Relaxed structures: I-42d ZnSnP2(101) on P63/mmc AgCoO2(10-10)

2 cells of ZnSnP2(101) on 2 of AgCoO2(10-10), with [010] along [1-210]; the film is strained by +1.3% and −2.9% in the plane and +0.4% along its normal. The learned potential PET-MAD placed the film on the substrate, for up to three pairs of terminations. DFT then relaxed up to 6 Å on each side of the interface, with the rest of the substrate held and the rest of the film rigid, and the same atoms of each slab alone.

The interface (36 Ag, 36 Co, 72 O, 40 P, 20 Sn and 20 Zn atoms), relaxed in r2SCAN+rVV10:
224
Lattice="5.7059 0 0 0 12.2422 0 0 0 60.48" pbc="T T F"
Ag 1.428 3.066 6.57
Ag 4.281 3.066 6.57
O 1.424 0.986 6.655
O 4.277 0.986 6.655
O 1.43 5.143 6.655
O 4.283 5.143 6.655
Co 2.851 0.126 7.447
Co 5.704 0.126 7.447
Co 0.004 6.002 7.447
Co 2.857 6.002 7.447
O 1.431 7.076 8.195
O 4.284 7.076 8.195
Ag 1.428 9.185 8.16
Ag 4.281 9.185 8.16
O 1.425 11.293 8.194
O 4.277 11.293 8.194
Ag 0.001 3.063 9.036
Ag 2.854 3.063 9.036
O 2.852 0.925 9.099
O 5.705 0.925 9.099
O 0.003 5.202 9.095
O 2.856 5.202 9.095
Co 1.428 6.153 9.886
Co 4.281 6.153 9.886
Co 1.425 12.213 9.886
Co 4.278 12.213 9.886
O 0.003 7.086 10.708
O 2.856 7.086 10.708
Ag 0.002 9.183 10.67
Ag 2.854 9.183 10.67
O 0.001 11.277 10.706
O 2.853 11.277 10.706
O 1.427 0.945 11.519
O 4.28 0.945 11.519
Ag 1.427 3.061 11.508
Ag 4.28 3.061 11.508
O 1.428 5.177 11.518
O 4.281 5.177 11.518
Co 0 0 12.345
Co 2.853 0 12.345
Co 0 6.121 12.345
Co 2.853 6.121 12.345
O 1.427 7.08 13.168
O 4.279 7.08 13.168
Ag 1.427 9.182 13.168
Ag 4.279 9.182 13.168
O 1.427 11.283 13.168
O 4.279 11.283 13.168
O 0 0.959 13.992
O 2.853 0.959 13.992
Ag 0 3.061 13.992
Ag 2.853 3.061 13.992
O 0 5.162 13.992
O 2.853 5.162 13.992
Co 1.427 0 14.815
Co 4.279 0 14.815
Co 1.427 6.121 14.815
Co 4.279 6.121 14.815
O 0 7.08 15.639
O 2.853 7.08 15.639
Ag 0 9.182 15.639
Ag 2.853 9.182 15.639
O 0 11.283 15.639
O 2.853 11.283 15.639
O 1.427 0.959 16.462
O 4.279 0.959 16.462
Ag 1.427 3.061 16.462
Ag 4.279 3.061 16.462
O 1.427 5.162 16.462
O 4.279 5.162 16.462
Co 0 0 17.286
Co 2.853 0 17.286
Co 0 6.121 17.286
Co 2.853 6.121 17.286
O 1.427 7.08 18.11
O 4.279 7.08 18.11
Ag 1.427 9.182 18.11
Ag 4.279 9.182 18.11
O 1.427 11.283 18.11
O 4.279 11.283 18.11
O 0 0.959 18.933
O 2.853 0.959 18.933
Ag 0 3.061 18.933
Ag 2.853 3.061 18.933
O 0 5.162 18.933
O 2.853 5.162 18.933
Co 1.427 0 19.757
Co 4.279 0 19.757
Co 1.427 6.121 19.757
Co 4.279 6.121 19.757
O 0 7.08 20.58
O 2.853 7.08 20.58
Ag 0 9.182 20.58
Ag 2.853 9.182 20.58
O 0 11.283 20.58
O 2.853 11.283 20.58
O 1.427 0.959 21.404
O 4.279 0.959 21.404
Ag 1.427 3.061 21.404
Ag 4.279 3.061 21.404
O 1.427 5.162 21.404
O 4.279 5.162 21.404
Co 0 0 22.227
Co 2.853 0 22.227
Co 0 6.121 22.227
Co 2.853 6.121 22.227
O 1.425 7.08 23.034
O 4.28 7.081 23.032
O 1.425 11.287 23.049
Ag 1.424 9.18 23.074
Ag 4.278 9.184 23.065
O 4.281 11.29 23.051
O 0.003 0.955 23.88
O 2.853 0.953 23.878
O 5.704 5.148 23.85
O 2.85 5.154 23.851
Ag 0.005 3.055 23.977
Ag 2.836 3.055 23.959
Co 1.428 0.004 24.688
Co 4.283 0.007 24.696
Co 1.43 6.095 24.672
Co 4.27 6.101 24.652
O 5.699 7.048 25.448
O 2.854 7.06 25.473
O 2.865 11.284 25.496
O 5.702 11.295 25.51
Ag 2.867 9.154 25.566
Ag 5.671 9.171 25.588
O 1.435 5.106 26.268
O 4.282 5.11 26.253
O 1.431 0.943 26.355
O 4.284 0.94 26.366
Ag 4.221 3.026 26.498
Co 0.001 6.12 27.007
Co 2.875 6.026 27.128
Co 0.025 12.186 27.122
Co 2.839 12.155 27.11
Ag 1.418 2.66 27.776
O 1.366 7.027 27.848
O 4.338 6.894 27.879
Ag 1.404 9.168 27.948
O 1.441 11.288 27.895
O 4.283 11.275 27.965
Ag 4.278 9.03 28.344
P 2.627 4.471 28.769
Zn 1.561 6.349 29.735
P 5.686 1.829 29.788
Zn 4.453 12.021 29.765
P 2.72 8.32 30.227
Sn 4.242 3.83 30.552
Sn 0.97 10.179 30.689
P 0.007 5.733 31.352
P 2.854 11.736 31.414
Sn 1.4 1.46 31.888
Sn 4.202 7.62 32.108
P 2.844 3.356 32.641
P 5.654 9.462 32.897
Zn 1.33 5.09 33.211
Zn 4.197 11.25 33.301
P 5.56 0.867 33.839
P 2.636 6.919 33.932
Zn 4.19 2.681 34.491
Zn 1.391 8.784 34.581
P 5.645 4.474 35.052
P 2.792 10.595 35.052
Sn 1.342 0.24 35.799
Sn 4.195 6.361 35.799
P 2.909 2.077 36.428
P 0.056 8.198 36.428
Sn 1.343 3.912 37.062
Sn 4.196 10.033 37.062
P 2.79 5.802 37.805
P 5.643 11.923 37.805
Zn 4.193 1.462 38.323
Zn 1.34 7.583 38.323
P 5.521 3.297 38.958
P 2.668 9.418 38.958
Zn 4.192 5.133 39.593
Zn 1.339 11.254 39.593
P 2.792 0.793 40.11
P 5.645 6.914 40.11
Sn 1.342 2.681 40.856
Sn 4.195 8.802 40.856
P 2.909 4.517 41.486
P 0.056 10.638 41.486
Sn 4.196 0.231 42.12
Sn 1.343 6.352 42.12
P 5.643 2.121 42.863
P 2.79 8.243 42.863
Zn 4.193 3.902 43.381
Zn 1.34 10.023 43.381
P 5.521 5.737 44.015
P 2.668 11.858 44.015
Zn 1.339 1.452 44.65
Zn 4.192 7.573 44.65
P 2.792 3.233 45.168
P 5.645 9.354 45.168
Sn 1.342 5.121 45.914
Sn 4.195 11.242 45.914
P 0.056 0.836 46.544
P 2.909 6.957 46.544
Sn 4.196 2.671 47.178
Sn 1.343 8.793 47.178
P 5.643 4.562 47.921
P 2.79 10.683 47.921
Zn 1.34 0.221 48.438
Zn 4.193 6.342 48.438
P 2.676 2.082 49.086
P 5.48 8.184 49.072
Zn 1.386 3.964 49.706
Zn 4.103 9.99 49.759
P 5.632 11.783 50.123
P 2.829 5.71 50.271
Sn 4.344 1.488 50.897
Sn 1.187 7.467 51.047
P 2.621 9.435 51.591
P 0.201 3.348 51.679
Sn 1.154 11.384 52.266
Sn 4.045 5.051 52.449
Zn 2.251 2.986 52.938
P 3.213 0.593 53.021
Zn 4.368 9.164 53.087
P 5.552 7.082 53.153
P 4.811 11.436 53.91

The strained slab of I-42d ZnSnP2(101) alone (40 P, 20 Sn and 20 Zn atoms), relaxed in r2SCAN+rVV10:
80
Lattice="5.7059 0 0 0 12.2422 0 0 0 38.4" pbc="T T F"
P 1.96 3.741 6.801
P 2.676 8.097 7.498
Zn 1.525 6.009 7.626
P 0.363 2.338 7.69
Zn 5.103 12.165 7.736
Sn 1.191 10.128 8.231
Sn 4.005 3.785 8.45
P 3.048 11.834 8.984
P 5.471 5.739 9.085
Sn 4.025 7.713 9.619
Sn 1.52 1.455 9.81
P 5.669 9.46 10.398
P 2.811 3.387 10.605
Zn 1.251 5.174 10.931
Zn 4.211 11.202 10.963
P 5.533 0.825 11.572
P 2.623 6.992 11.594
Zn 1.31 8.822 12.227
Zn 4.255 2.675 12.295
P 5.63 4.496 12.758
P 2.778 10.617 12.758
Sn 1.328 0.263 13.504
Sn 4.181 6.384 13.504
P 2.895 2.099 14.134
P 0.042 8.22 14.134
Sn 1.329 3.934 14.768
Sn 4.181 10.056 14.768
P 2.776 5.825 15.511
P 5.629 11.946 15.511
Zn 4.179 1.484 16.028
Zn 1.326 7.605 16.028
P 5.507 3.319 16.663
P 2.654 9.441 16.663
Zn 4.177 5.156 17.298
Zn 1.325 11.277 17.298
P 2.778 0.815 17.816
P 5.63 6.936 17.816
Sn 1.328 2.703 18.562
Sn 4.181 8.824 18.562
P 2.895 4.54 19.192
P 0.042 10.661 19.192
Sn 4.181 0.254 19.826
Sn 1.329 6.375 19.826
P 5.629 2.144 20.569
P 2.776 8.265 20.569
Zn 4.179 3.924 21.086
Zn 1.326 10.046 21.086
P 5.507 5.76 21.721
P 2.654 11.881 21.721
Zn 1.325 1.475 22.356
Zn 4.177 7.596 22.356
P 2.778 3.256 22.873
P 5.63 9.377 22.873
Sn 1.328 5.143 23.619
Sn 4.181 11.264 23.619
P 0.042 0.859 24.249
P 2.895 6.98 24.249
Sn 4.181 2.694 24.883
Sn 1.329 8.815 24.883
P 5.629 4.584 25.626
P 2.776 10.705 25.626
Zn 1.326 0.243 26.144
Zn 4.179 6.365 26.144
P 2.662 2.105 26.792
P 5.466 8.206 26.778
Zn 1.371 3.986 27.412
Zn 4.089 10.012 27.465
P 5.618 11.805 27.828
P 2.815 5.733 27.977
Sn 4.33 1.511 28.602
Sn 1.173 7.49 28.752
P 2.607 9.457 29.296
P 0.187 3.37 29.385
Sn 1.139 11.407 29.971
Sn 4.03 5.073 30.155
Zn 2.236 3.009 30.643
P 3.199 0.616 30.727
Zn 4.354 9.186 30.792
P 5.538 7.104 30.859
P 4.797 11.458 31.615

The interface (36 Ag, 36 Co, 72 O, 40 P, 20 Sn and 20 Zn atoms), relaxed in r2SCAN+rVV10:
224
Lattice="5.7059 0 0 0 12.2422 0 0 0 61.44" pbc="T T F"
Ag 1.428 3.066 6.925
Ag 4.281 3.066 6.925
O 1.424 0.986 7.009
O 4.277 0.986 7.009
O 1.43 5.143 7.01
O 4.283 5.143 7.01
Co 2.851 0.126 7.801
Co 5.704 0.126 7.801
Co 0.004 6.002 7.802
Co 2.857 6.002 7.802
O 1.431 7.076 8.55
O 4.284 7.076 8.55
Ag 1.428 9.185 8.515
Ag 4.281 9.185 8.515
O 1.425 11.293 8.548
O 4.277 11.293 8.548
Ag 0.001 3.063 9.391
Ag 2.854 3.063 9.391
O 2.852 0.925 9.454
O 5.705 0.925 9.454
O 0.003 5.202 9.45
O 2.856 5.202 9.45
Co 1.428 6.153 10.241
Co 4.281 6.153 10.241
Co 1.425 12.213 10.241
Co 4.278 12.213 10.241
Ag 0.002 9.183 11.025
Ag 2.854 9.183 11.025
O 0.003 7.086 11.062
O 2.856 7.086 11.062
O 0.001 11.277 11.061
O 2.853 11.277 11.061
O 1.427 0.945 11.874
O 4.28 0.945 11.874
Ag 1.427 3.061 11.863
Ag 4.28 3.061 11.863
O 1.428 5.177 11.873
O 4.281 5.177 11.873
Co 0 0 12.699
Co 2.853 0 12.699
Co 0 6.121 12.699
Co 2.853 6.121 12.699
O 1.427 7.08 13.523
O 4.279 7.08 13.523
Ag 1.427 9.182 13.523
Ag 4.279 9.182 13.523
O 1.427 11.283 13.523
O 4.279 11.283 13.523
O 0 0.959 14.346
O 2.853 0.959 14.346
Ag 0 3.061 14.346
Ag 2.853 3.061 14.346
O 0 5.162 14.346
O 2.853 5.162 14.346
Co 1.427 0 15.17
Co 4.279 0 15.17
Co 1.427 6.121 15.17
Co 4.279 6.121 15.17
O 0 7.08 15.994
O 2.853 7.08 15.994
Ag 0 9.182 15.994
Ag 2.853 9.182 15.994
O 0 11.283 15.994
O 2.853 11.283 15.994
O 1.427 0.959 16.817
O 4.279 0.959 16.817
Ag 1.427 3.061 16.817
Ag 4.279 3.061 16.817
O 1.427 5.162 16.817
O 4.279 5.162 16.817
Co 0 0 17.641
Co 2.853 0 17.641
Co 0 6.121 17.641
Co 2.853 6.121 17.641
O 1.427 7.08 18.464
O 4.279 7.08 18.464
Ag 1.427 9.182 18.464
Ag 4.279 9.182 18.464
O 1.427 11.283 18.464
O 4.279 11.283 18.464
O 0 0.959 19.288
O 2.853 0.959 19.288
Ag 0 3.061 19.288
Ag 2.853 3.061 19.288
O 0 5.162 19.288
O 2.853 5.162 19.288
Co 1.427 0 20.111
Co 4.279 0 20.111
Co 1.427 6.121 20.111
Co 4.279 6.121 20.111
O 0 7.08 20.935
O 2.853 7.08 20.935
Ag 0 9.182 20.935
Ag 2.853 9.182 20.935
O 0 11.283 20.935
O 2.853 11.283 20.935
O 1.427 0.959 21.759
O 4.279 0.959 21.759
Ag 1.427 3.061 21.759
Ag 4.279 3.061 21.759
O 1.427 5.162 21.759
O 4.279 5.162 21.759
Co 0 0 22.582
Co 2.853 0 22.582
Co 0 6.121 22.582
Co 2.853 6.121 22.582
O 4.277 7.061 23.443
Ag 1.428 9.164 23.442
Ag 4.279 9.165 23.433
O 1.429 11.274 23.362
O 4.281 11.271 23.354
O 1.427 7.057 23.451
O 0.007 0.98 24.182
O 2.861 0.975 24.189
Ag 2.855 3.074 24.274
Ag 5.701 3.076 24.266
O 2.851 5.173 24.268
O 5.698 5.172 24.261
Co 1.439 0.008 24.964
Co 4.286 0.001 24.954
Co 1.428 6.092 25.13
Co 4.266 6.107 25.116
O 0.014 11.276 25.697
O 2.867 11.263 25.72
Ag 2.865 9.15 25.942
O 0.006 7.026 25.952
O 2.835 7.025 26.013
Ag 5.693 9.157 25.961
O 1.417 0.964 26.595
O 4.302 0.951 26.572
Ag 1.406 3.051 26.795
Ag 4.276 3.05 26.835
O 1.415 5.139 26.831
O 4.265 5.163 26.797
Co 5.678 12.132 27.287
Co 2.883 12.219 27.358
Co 5.655 6.161 27.583
Co 2.87 6.058 27.721
O 1.444 11.166 27.961
O 4.293 11.234 28.046
O 4.313 7.014 28.439
Ag 1.427 9.133 28.407
Ag 4.267 9.143 28.535
O 1.344 7.018 28.572
P 2.976 1.421 29.112
Zn 1.409 12.079 29.684
P 2.749 4.842 29.869
Zn 1.461 2.932 29.99
P 5.498 10.745 30.548
Sn 1.502 6.807 30.73
Sn 4.171 0.518 31.127
P 2.946 8.751 31.317
P 5.68 2.456 31.649
Sn 4.158 4.395 32.004
Sn 1.361 10.368 32.412
P 5.62 6.306 32.691
P 2.71 0.125 33.107
Zn 4.095 8.018 33.31
Zn 1.346 1.983 33.514
P 2.669 3.846 34.008
P 5.416 9.799 34.171
Zn 1.27 5.651 34.638
Zn 4.208 11.715 34.767
P 5.607 1.287 35.227
P 2.754 7.408 35.227
Sn 4.157 3.175 35.974
Sn 1.305 9.296 35.974
P 0.019 5.011 36.603
P 2.872 11.132 36.603
Sn 1.305 0.725 37.237
Sn 4.158 6.846 37.237
P 2.753 2.615 37.98
P 5.606 8.736 37.98
Zn 1.303 4.396 38.498
Zn 4.156 10.517 38.498
P 5.484 0.11 39.133
P 2.631 6.231 39.133
Zn 4.154 1.946 39.768
Zn 1.301 8.067 39.768
P 5.607 3.727 40.285
P 2.754 9.848 40.285
Sn 4.157 5.615 41.031
Sn 1.305 11.736 41.031
P 2.872 1.33 41.661
P 0.019 7.451 41.661
Sn 1.305 3.165 42.295
Sn 4.158 9.286 42.295
P 2.753 5.056 43.038
P 5.606 11.177 43.038
Zn 4.156 0.715 43.556
Zn 1.303 6.836 43.556
P 5.484 2.55 44.191
P 2.631 8.671 44.191
Zn 4.154 4.386 44.825
Zn 1.301 10.507 44.825
P 2.754 0.046 45.343
P 5.607 6.167 45.343
Sn 1.305 1.934 46.089
Sn 4.157 8.055 46.089
P 2.872 3.77 46.719
P 0.019 9.891 46.719
Sn 1.305 5.605 47.353
Sn 4.158 11.726 47.353
P 5.606 1.375 48.096
P 2.753 7.496 48.096
Zn 4.156 3.155 48.613
Zn 1.303 9.276 48.613
P 2.614 11.128 49.227
P 5.491 5.003 49.257
Zn 1.242 0.655 49.928
Zn 4.181 6.872 49.883
P 2.677 2.497 50.358
P 5.606 8.668 50.401
Sn 4.141 10.578 51.141
Sn 1.339 4.45 51.182
P 2.874 6.315 51.784
P 0.085 0.041 51.945
Sn 4.463 2.069 51.997
Sn 1.302 8.183 52.456
P 0.024 3.77 53.241
P 2.65 10.208 53.157
Zn 4.591 5.81 53.291
Zn 4.204 8.832 54.001
P 0.093 7.392 54.509

The strained slab of I-42d ZnSnP2(101) alone (40 P, 20 Sn and 20 Zn atoms), relaxed in r2SCAN+rVV10:
80
Lattice="5.7059 0 0 0 12.2422 0 0 0 40.32" pbc="T T F"
P 2.974 1.359 7.295
Zn 1.392 12.142 7.796
Zn 1.774 2.92 8.548
P 2.907 4.964 8.581
P 5.54 10.78 8.658
Sn 4.18 0.562 9.35
Sn 1.668 6.664 9.86
P 2.972 8.708 9.876
P 0.048 2.427 10.037
Sn 4.218 4.294 10.641
Sn 1.316 10.42 10.68
P 2.778 0.093 11.411
P 5.559 6.247 11.473
Zn 1.343 1.877 11.944
Zn 4.12 8.087 11.901
P 2.664 3.737 12.557
P 5.487 9.868 12.588
Zn 1.344 5.573 13.232
Zn 4.169 11.717 13.203
P 5.623 1.257 13.727
P 2.77 7.378 13.727
Sn 4.173 3.145 14.473
Sn 1.321 9.266 14.473
P 0.035 4.981 15.103
P 2.888 11.102 15.103
Sn 1.321 0.695 15.737
Sn 4.174 6.816 15.737
P 2.769 2.586 16.48
P 5.622 8.707 16.48
Zn 1.319 4.366 16.998
Zn 4.172 10.487 16.998
P 5.5 0.08 17.633
P 2.647 6.201 17.633
Zn 4.17 1.916 18.267
Zn 1.317 8.037 18.267
P 5.623 3.697 18.785
P 2.77 9.818 18.785
Sn 4.173 5.585 19.531
Sn 1.321 11.706 19.531
P 2.888 1.3 20.161
P 0.035 7.421 20.161
Sn 1.321 3.135 20.795
Sn 4.174 9.257 20.795
P 2.769 5.026 21.538
P 5.622 11.147 21.538
Zn 4.172 0.685 22.055
Zn 1.319 6.806 22.055
P 5.5 2.52 22.69
P 2.647 8.642 22.69
Zn 4.17 4.357 23.325
Zn 1.317 10.478 23.325
P 2.77 0.016 23.843
P 5.623 6.137 23.843
Sn 1.321 1.904 24.589
Sn 4.173 8.025 24.589
P 2.888 3.741 25.218
P 0.035 9.862 25.218
Sn 1.321 5.576 25.852
Sn 4.174 11.697 25.852
P 5.622 1.345 26.595
P 2.769 7.466 26.595
Zn 4.172 3.125 27.113
Zn 1.319 9.246 27.113
P 2.63 11.098 27.726
P 5.506 4.974 27.757
Zn 1.258 0.625 28.428
Zn 4.197 6.842 28.383
P 2.693 2.467 28.857
P 5.623 8.639 28.901
Sn 4.157 10.548 29.641
Sn 1.355 4.42 29.681
P 2.89 6.285 30.284
P 0.101 0.011 30.445
Sn 4.479 2.039 30.496
Sn 1.318 8.153 30.955
P 0.04 3.74 31.741
P 2.666 10.178 31.657
Zn 4.607 5.78 31.791
Zn 4.22 8.803 32.501
P 0.109 7.362 33.009
